Relaxed point defects in Zr6Ga2Ir (P-62m)

Each is one defect in a periodic cell, named by the atoms that it adds and removes. Nearby atoms may have rearranged, and its site needn't be the most stable one. Unless it was free, the lattice is the bulk crystal's, which may come from another functional.

One Ga vacancy (Ga11Ir6Zr36), relaxed in r2SCAN:
53
Lattice="7.8933 0 -6.8391 -3.9467 6.8358 -6.8391 3.9467 6.8358 6.8391" pbc="T T T"
Ir 3.934 6.851 -13.627
Zr 5.521 4.066 -10.252
Zr 0.762 6.846 -10.252
Ir 3.93 6.857 -10.272
Zr 5.51 9.616 -10.174
Zr 6.885 1.773 -8.531
Zr 2.933 5.076 -8.527
Zr -1.916 6.838 -8.527
Zr 5.987 6.823 -8.531
Zr 2.934 8.613 -8.529
Zr 6.86 11.906 -8.529
Zr 5.571 4.084 -6.888
Zr 0.756 6.835 -6.808
Ir 3.966 6.839 -6.788
Zr 5.566 9.57 -6.804
Zr 6.861 1.814 -5.109
Ga 3.971 2.305 -5.108
Ga 0 4.557 -5.099
Zr 2.932 5.05 -5.118
Zr 6.033 6.823 -5.109
Zr -1.893 6.85 -5.118
Zr 2.914 8.621 -5.105
Ga -0.035 9.122 -5.108
Ga 7.904 9.081 -5.108
Ga 3.947 11.393 -5.122
Zr 6.863 11.885 -5.105
Zr 1.612 2.748 -3.413
Ir 3.973 6.84 -3.433
Zr 0.761 6.858 -3.413
Zr 5.547 9.589 -3.413
Zr 1.584 10.909 -3.413
Zr 5.573 4.091 -3.334
Zr 8.65 6.8 -3.334
Ga 0 4.557 -1.767
Ga 3.948 2.273 -1.693
Zr 2.915 5.076 -1.692
Zr 5.993 6.824 -1.69
Zr 2.929 8.594 -1.687
Ga 0.004 9.119 -1.693
Ga 7.888 9.116 -1.693
Ga 3.947 11.393 -1.693
Ga 7.893 4.557 -1.613
Zr 1.571 2.783 -0.049
Zr 5.505 4.067 0.035
Zr 0.751 6.805 -0.049
Zr 8.663 6.871 0.035
Zr 5.542 9.6 0.031
Zr 1.596 10.909 0.031
Ir 3.939 6.817 0.051
Zr 2.892 5.035 1.73
Zr 6.009 6.837 1.734
Zr 2.908 8.607 1.721
Ir 3.937 6.811 3.406
